Relaxed structures from a DFT study of Fe on Hf's site at the I2 stacking fault on (0001) in Hf (P63/mmc)

They can include metastable forms and reference structures, such as a clean host or a free molecule. Learned potentials proposed many of the starting structures, and made any amorphous part.

A guest at one site (FeHf119, net moment 2.8 μB), relaxed in r2SCAN:
120
Lattice="9.5955 -5.54 0 0 11.08 0 -1.5993 -0.9233 25.3368" pbc="T T T"
Hf 6.4 -3.696 2.484
Hf 1.599 -0.924 2.487
Hf 4.797 -0.92 2.49
Hf 7.994 -0.928 2.49
Hf 0 1.845 2.487
Hf 3.196 1.844 2.484
Hf 6.402 1.844 2.49
Hf 1.603 4.613 2.49
Hf 4.799 4.62 2.489
Hf 7.997 4.616 2.487
Hf 0 7.389 2.484
Hf 3.195 7.384 2.49
Hf 4.796 -2.772 5
Hf 8.002 -2.775 5.014
Hf -0.001 -0.002 5.045
Hf 3.191 -0.006 5.014
Hf 6.396 -0.003 5.017
Hf 1.591 2.765 5.014
Hf 4.797 2.768 5
Hf 7.994 2.776 5.013
Hf -0.002 5.538 5
Hf 3.197 5.538 5.017
Hf 6.402 5.533 5.013
Hf 1.599 8.315 5.014
Hf 6.378 -3.683 7.525
Hf 4.784 -0.927 7.549
Hf 8.005 -0.935 7.549
Hf 3.218 1.857 7.524
Hf 6.402 1.859 7.549
Hf 1.59 4.605 7.549
Hf 4.812 4.613 7.549
Hf 0 7.363 7.525
Hf 3.194 7.398 7.549
Hf 1.554 -0.899 7.568
Hf 0 1.793 7.568
Hf 8.041 4.641 7.567
Hf 4.8 -2.774 10.084
Hf 8.006 -2.794 10.07
Fe -0.002 -0.002 10.113
Hf 3.17 -0.001 10.071
Hf 6.396 -0.002 10.076
Hf 1.585 2.744 10.071
Hf 4.792 2.765 10.084
Hf 8.009 2.791 10.07
Hf -0.001 5.543 10.085
Hf 3.197 5.538 10.076
Hf 6.423 5.54 10.07
Hf 1.585 8.328 10.07
Hf 8.012 -4.627 12.606
Hf 6.418 -1.858 12.629
Hf 1.585 0.914 12.606
Hf 4.779 0.909 12.63
Hf 7.995 0.946 12.63
Hf 3.178 3.682 12.63
Hf 4.817 6.45 12.629
Hf 1.601 6.485 12.629
Hf 0 9.25 12.606
Hf 3.222 -1.861 12.652
Hf 0 3.719 12.652
Hf 6.374 3.679 12.652
Hf 6.409 -3.703 15.161
Hf 1.593 -0.922 15.155
Hf 4.803 -0.929 15.182
Hf 7.994 -0.919 15.182
Hf -0.001 1.839 15.155
Hf 3.183 1.836 15.161
Hf 6.39 1.841 15.182
Hf 1.598 4.621 15.182
Hf 4.791 4.612 15.182
Hf 8 4.617 15.154
Hf -0.001 7.4 15.161
Hf 3.202 7.381 15.182
Hf 7.999 -4.619 17.711
Hf 3.196 -1.845 17.716
Hf 6.397 -1.849 17.714
Hf 1.597 0.921 17.711
Hf 4.798 0.923 17.714
Hf 7.998 0.923 17.713
Hf 0.001 3.689 17.717
Hf 3.2 3.691 17.714
Hf 6.401 3.694 17.717
Hf 1.598 6.462 17.714
Hf 4.799 6.463 17.713
Hf 0.001 9.235 17.711
Hf 6.396 -3.696 20.233
Hf 1.598 -0.925 20.234
Hf 4.797 -0.926 20.237
Hf 7.995 -0.926 20.235
Hf -0.001 1.844 20.234
Hf 3.196 1.844 20.232
Hf 6.395 1.845 20.236
Hf 1.598 4.615 20.237
Hf 4.796 4.614 20.236
Hf 7.995 4.615 20.233
Hf -0.001 7.385 20.233
Hf 3.196 7.385 20.235
Hf 7.996 -4.619 22.768
Hf 3.199 -1.848 22.77
Hf 6.398 -1.848 22.769
Hf 1.601 0.923 22.767
Hf 4.798 0.922 22.769
Hf 7.996 0.921 22.767
Hf 0 3.693 22.77
Hf 3.199 3.692 22.769
Hf 6.398 3.693 22.769
Hf 1.6 6.463 22.769
Hf 4.797 6.463 22.767
Hf 0 9.232 22.768
Hf 6.396 -3.695 25.292
Hf 1.598 -0.925 25.292
Hf 4.797 -0.926 25.294
Hf 7.995 -0.926 25.292
Hf -0.001 1.845 25.292
Hf 3.197 1.845 25.292
Hf 6.396 1.845 25.292
Hf 1.598 4.615 25.294
Hf 4.797 4.614 25.292
Hf 7.995 4.615 25.298
Hf -0.001 7.384 25.292
Hf 3.197 7.385 25.292

A guest at one site (FeHf119, net moment 3.5 μB), relaxed in r2SCAN:
120
Lattice="9.5955 -5.54 0 0 11.08 0 -1.5993 -0.9233 25.3368" pbc="T T T"
Hf 6.405 -3.696 2.495
Hf 1.615 -0.92 2.491
Hf 4.796 -0.92 2.491
Hf 8.005 -0.926 2.481
Hf 0.016 1.85 2.491
Hf 3.205 1.844 2.525
Hf 6.396 1.85 2.491
Hf 1.606 4.604 2.491
Hf 4.805 4.605 2.491
Hf 8.002 4.614 2.48
Hf 0.008 7.385 2.495
Hf 3.206 7.387 2.481
Hf 4.802 -2.758 5.005
Hf 8.016 -2.779 5.006
Hf -0.017 -0.015 4.989
Hf 3.203 0.04 5.036
Hf 6.424 -0.015 4.989
Hf 1.642 2.744 5.036
Hf 4.765 2.745 5.037
Hf 7.987 2.76 5.006
Hf 0.017 5.527 5.005
Hf 6.389 5.527 5.006
Hf 3.203 5.562 4.989
Hf 1.607 8.323 5.006
Hf 6.404 -3.696 7.531
Hf 1.592 -0.875 7.525
Hf 4.819 -0.877 7.524
Hf 8.022 -0.936 7.535
Hf 0.043 1.809 7.524
Hf 6.367 1.807 7.524
Hf 1.655 4.602 7.524
Hf 4.753 4.602 7.524
Hf 7.983 4.602 7.534
Hf 0.007 7.384 7.531
Hf 3.206 7.408 7.535
Fe 3.204 1.843 7.559
Hf 3.204 0.017 10.023
Hf 1.623 2.756 10.022
Hf 4.785 2.757 10.022
Hf 4.81 -2.751 10.067
Hf 8.018 -2.79 10.066
Hf -0.021 -0.018 10.076
Hf 6.428 -0.019 10.077
Hf 7.984 2.749 10.066
Hf 0.028 5.531 10.067
Hf 6.378 5.529 10.065
Hf 3.203 5.567 10.076
Hf 1.598 8.33 10.066
Hf 7.995 -4.621 12.638
Hf 6.408 -1.854 12.64
Hf 3.205 -1.831 12.607
Hf 1.61 0.923 12.601
Hf 4.8 0.923 12.602
Hf 8.009 0.919 12.639
Hf 0.022 3.681 12.607
Hf 3.205 3.686 12.602
Hf 6.388 3.681 12.607
Hf 1.604 6.468 12.639
Hf 4.806 6.467 12.639
Hf 0.001 9.226 12.638
Hf 6.402 -3.697 15.186
Hf 1.605 -0.924 15.171
Hf 4.802 -0.923 15.171
Hf 8.009 -0.931 15.177
Hf 0.007 1.842 15.17
Hf 3.204 1.844 15.16
Hf 6.399 1.841 15.171
Hf 1.607 4.611 15.17
Hf 4.8 4.611 15.171
Hf 7.994 4.609 15.177
Hf 0.004 7.384 15.186
Hf 3.204 7.392 15.177
Hf 8.005 -4.619 17.715
Hf 3.206 -1.849 17.711
Hf 6.404 -1.847 17.714
Hf 1.608 0.922 17.709
Hf 4.803 0.922 17.71
Hf 8.002 0.92 17.716
Hf 0.008 3.69 17.711
Hf 3.206 3.69 17.71
Hf 6.404 3.69 17.71
Hf 1.607 6.46 17.714
Hf 4.804 6.459 17.716
Hf 0.007 9.233 17.715
Hf 6.402 -3.696 20.238
Hf 1.605 -0.925 20.235
Hf 4.804 -0.926 20.235
Hf 8.002 -0.928 20.238
Hf 0.007 1.843 20.235
Hf 3.203 1.843 20.234
Hf 6.402 1.843 20.236
Hf 1.605 4.614 20.235
Hf 4.803 4.612 20.236
Hf 8 4.613 20.236
Hf 0.006 7.383 20.238
Hf 3.203 7.384 20.238
Hf 8.004 -4.618 22.77
Hf 3.205 -1.849 22.769
Hf 6.404 -1.848 22.771
Hf 1.607 0.921 22.774
Hf 4.804 0.922 22.769
Hf 8.003 0.921 22.771
Hf 0.007 3.69 22.769
Hf 3.206 3.69 22.769
Hf 6.405 3.691 22.77
Hf 1.606 6.461 22.771
Hf 4.805 6.461 22.771
Hf 0.008 9.232 22.77
Hf 3.207 -3.694 25.293
Hf 6.403 -3.7 25.293
Hf -1.592 -0.925 25.291
Hf 1.605 -0.926 25.293
Hf 4.801 -0.925 25.29
Hf 0.006 1.843 25.293
Hf 3.203 1.843 25.294
Hf 6.402 1.84 25.293
Hf -1.59 4.614 25.294
Hf 1.604 4.611 25.29
Hf 4.8 4.614 25.293
Hf 0.003 7.386 25.293

A guest at one site (FeHf119, net moment 3.8 μB), relaxed in r2SCAN:
120
Lattice="9.5955 -5.54 0 0 11.08 0 -1.5993 -0.9233 25.3368" pbc="T T T"
Hf 6.393 -3.695 2.474
Hf 1.592 -0.87 2.473
Hf 4.796 -0.871 2.474
Hf 8.005 -0.932 2.473
Hf 0.042 1.814 2.473
Fe 3.192 1.844 2.472
Hf 6.346 1.814 2.473
Hf 1.643 4.59 2.474
Hf 4.743 4.59 2.473
Hf 7.978 4.607 2.473
Hf -0.004 7.385 2.474
Hf 3.194 7.4 2.473
Hf 4.791 -2.753 4.98
Hf 8.008 -2.783 4.979
Hf -0.024 -0.013 4.996
Hf 3.192 0.038 4.955
Hf 6.408 -0.014 4.996
Hf 1.629 2.746 4.955
Hf 4.756 2.746 4.955
Hf 7.972 2.756 4.98
Hf 0.011 5.527 4.98
Hf 6.372 5.527 4.98
Hf 3.191 5.557 4.996
Hf 1.593 8.327 4.979
Hf 6.393 -3.695 7.508
Hf 1.602 -0.92 7.513
Hf 4.785 -0.921 7.514
Hf 7.992 -0.925 7.519
Hf 0.004 1.848 7.513
Hf 3.194 1.845 7.474
Hf 6.385 1.849 7.513
Hf 1.594 4.605 7.514
Hf 4.793 4.606 7.513
Hf 7.99 4.614 7.519
Hf -0.004 7.385 7.508
Hf 3.194 7.385 7.519
Hf 4.794 -2.774 10.062
Hf 7.989 -2.773 10.062
Hf -0.008 -0.004 10.065
Hf 3.192 -0.003 10.064
Hf 6.392 -0.004 10.065
Hf 1.593 2.767 10.064
Hf 4.794 2.768 10.064
Hf 7.992 2.765 10.062
Hf -0.006 5.54 10.062
Hf 3.192 5.539 10.065
Hf 6.39 5.54 10.062
Hf 1.592 8.307 10.062
Hf 7.992 -4.618 12.632
Hf 3.194 -1.847 12.632
Hf 6.392 -1.849 12.632
Hf 1.594 0.921 12.632
Hf 4.793 0.922 12.632
Hf 7.99 0.921 12.633
Hf -0.003 3.691 12.632
Hf 3.194 3.691 12.632
Hf 6.392 3.691 12.631
Hf 1.594 6.461 12.632
Hf 4.792 6.46 12.633
Hf -0.004 9.231 12.632
Hf 6.39 -3.696 15.182
Hf 1.593 -0.927 15.18
Hf 4.792 -0.927 15.18
Hf 7.989 -0.927 15.182
Hf -0.007 1.844 15.18
Hf 3.192 1.843 15.179
Hf 6.391 1.844 15.181
Hf 1.593 4.614 15.18
Hf 4.792 4.613 15.181
Hf 7.99 4.614 15.181
Hf -0.007 7.383 15.182
Hf 3.191 7.384 15.182
Hf 7.991 -4.618 17.721
Hf 3.194 -1.849 17.721
Hf 6.393 -1.848 17.721
Hf 1.595 0.921 17.726
Hf 4.793 0.922 17.721
Hf 7.992 0.921 17.723
Hf -0.005 3.692 17.721
Hf 3.195 3.691 17.721
Hf 6.394 3.692 17.721
Hf 1.595 6.462 17.721
Hf 4.793 6.461 17.723
Hf -0.005 9.231 17.721
Hf 6.391 -3.698 20.245
Hf 1.593 -0.926 20.242
Hf 4.79 -0.926 20.241
Hf 7.992 -0.926 20.245
Hf -0.006 1.844 20.242
Hf 3.191 1.843 20.242
Hf 6.39 1.842 20.244
Hf 1.593 4.613 20.241
Hf 4.79 4.614 20.244
Hf 7.991 4.614 20.241
Hf -0.008 7.385 20.245
Hf 3.193 7.385 20.245
Hf 8 -4.614 22.776
Hf 3.186 -1.844 22.776
Hf 6.394 -1.849 22.771
Hf 1.594 0.921 22.812
Hf 4.785 0.926 22.776
Hf 7.992 0.921 22.783
Hf -0.004 3.682 22.776
Hf 3.194 3.682 22.776
Hf 6.392 3.691 22.771
Hf 1.595 6.463 22.771
Hf 4.793 6.461 22.783
Hf 0.003 9.236 22.776
Hf 3.192 -3.675 25.295
Hf 6.409 -3.707 25.295
Hf 1.593 -0.885 25.317
Hf 4.808 -0.936 25.277
Hf 0.03 1.823 25.317
Hf 3.156 1.823 25.317
Hf 6.372 1.832 25.295
Hf -1.587 4.603 25.295
Hf 1.593 4.633 25.277
Hf 4.772 4.603 25.295
Hf 7.973 4.604 25.278
Hf -0.006 7.405 25.295

A guest at one site (FeHf119, net moment 3.8 μB), relaxed in r2SCAN:
120
Lattice="9.5955 -5.54 0 0 11.08 0 -1.5993 -0.9233 25.3368" pbc="T T T"
Hf 1.559 -0.898 2.439
Hf -0.005 1.81 2.439
Hf 8.027 4.641 2.439
Hf 6.375 -3.679 2.477
Hf 4.775 -0.909 2.46
Hf 7.991 -0.94 2.46
Hf 3.21 1.861 2.477
Hf 6.41 1.862 2.46
Hf 1.594 4.6 2.46
Hf 4.811 4.632 2.46
Hf -0.005 7.372 2.477
Hf 3.175 7.402 2.46
Hf -0.006 0.004 4.941
Hf 4.789 -2.766 4.984
Hf 7.996 -2.771 4.978
Hf 3.184 -0.001 4.978
Hf 6.39 0.003 4.972
Hf 1.585 2.769 4.978
Hf 4.792 2.774 4.984
Hf 7.989 2.781 4.978
Hf -0.007 5.541 4.984
Hf 3.191 5.543 4.972
Hf 6.397 5.539 4.978
Hf 1.592 8.322 4.978
Hf 6.393 -3.689 7.521
Hf 1.594 -0.919 7.52
Hf 4.792 -0.917 7.518
Hf 7.989 -0.92 7.518
Hf -0.005 1.852 7.52
Hf 3.193 1.85 7.521
Hf 6.393 1.85 7.518
Hf 1.595 4.62 7.518
Hf 4.792 4.623 7.518
Hf 7.99 4.62 7.52
Hf -0.005 7.392 7.521
Hf 3.192 7.39 7.518
Hf 4.792 -2.767 10.067
Hf 7.989 -2.767 10.066
Hf -0.007 0.003 10.059
Hf 3.192 0.003 10.066
Hf 6.39 0.003 10.066
Hf 1.593 2.773 10.066
Hf 4.789 2.773 10.066
Hf 7.989 2.773 10.066
Hf -0.007 5.544 10.067
Hf 3.191 5.543 10.066
Hf 6.39 5.543 10.066
Hf 1.592 8.314 10.066
Hf 7.99 -4.613 12.636
Hf 3.194 -1.843 12.638
Hf 6.391 -1.842 12.638
Hf 1.593 0.927 12.636
Hf 4.792 0.927 12.638
Hf 7.99 0.926 12.636
Hf -0.006 3.699 12.638
Hf 3.192 3.697 12.638
Hf 6.391 3.697 12.637
Hf 1.594 6.467 12.638
Hf 4.791 6.468 12.636
Hf -0.007 9.238 12.636
Hf 6.39 -3.691 15.185
Hf 1.592 -0.92 15.186
Hf 4.79 -0.92 15.188
Hf 7.989 -0.92 15.186
Hf -0.007 1.849 15.186
Hf 3.191 1.85 15.186
Hf 6.389 1.849 15.186
Hf 1.592 4.62 15.188
Hf 4.79 4.619 15.186
Hf 7.989 4.62 15.19
Hf -0.008 7.391 15.185
Hf 3.192 7.389 15.186
Hf 7.991 -4.613 17.725
Hf 3.193 -1.841 17.726
Hf 6.39 -1.844 17.726
Hf 1.593 0.927 17.723
Hf 4.794 0.927 17.726
Hf 7.991 0.928 17.722
Hf -0.004 3.697 17.726
Hf 3.193 3.699 17.726
Hf 6.392 3.698 17.724
Hf 1.592 6.467 17.726
Hf 4.793 6.467 17.722
Hf -0.007 9.238 17.725
Hf 6.397 -3.695 20.247
Hf 1.584 -0.924 20.248
Hf 7.989 -0.921 20.242
Hf -0.014 1.845 20.248
Hf 3.193 1.851 20.243
Hf 6.391 1.859 20.247
Hf 4.799 4.616 20.247
Hf -0.008 7.399 20.247
Hf 3.19 7.39 20.242
Hf 4.791 -0.92 20.255
Hf 1.592 4.62 20.255
Hf 7.99 4.62 20.285
Hf 7.991 -4.655 22.797
Hf 6.392 -1.864 22.776
Hf 3.175 -1.832 22.776
Hf 1.611 0.937 22.758
Hf 4.812 0.939 22.776
Hf 7.991 0.908 22.757
Hf -0.005 3.676 22.776
Hf 3.213 3.709 22.776
Hf 6.429 3.719 22.798
Hf 1.575 6.479 22.776
Hf 4.776 6.478 22.758
Hf -0.042 9.259 22.797
Hf 6.389 -3.745 25.282
Hf 1.545 -0.891 25.282
Hf 4.791 -0.92 25.282
Hf 7.989 -0.934 25.282
Hf -0.005 1.794 25.282
Hf 3.204 1.857 25.282
Hf 6.441 1.877 25.282
Hf 1.592 4.62 25.282
Fe 7.992 4.621 25.285
Hf 4.839 4.65 25.282
Hf -0.056 7.416 25.282
Hf 3.18 7.397 25.282
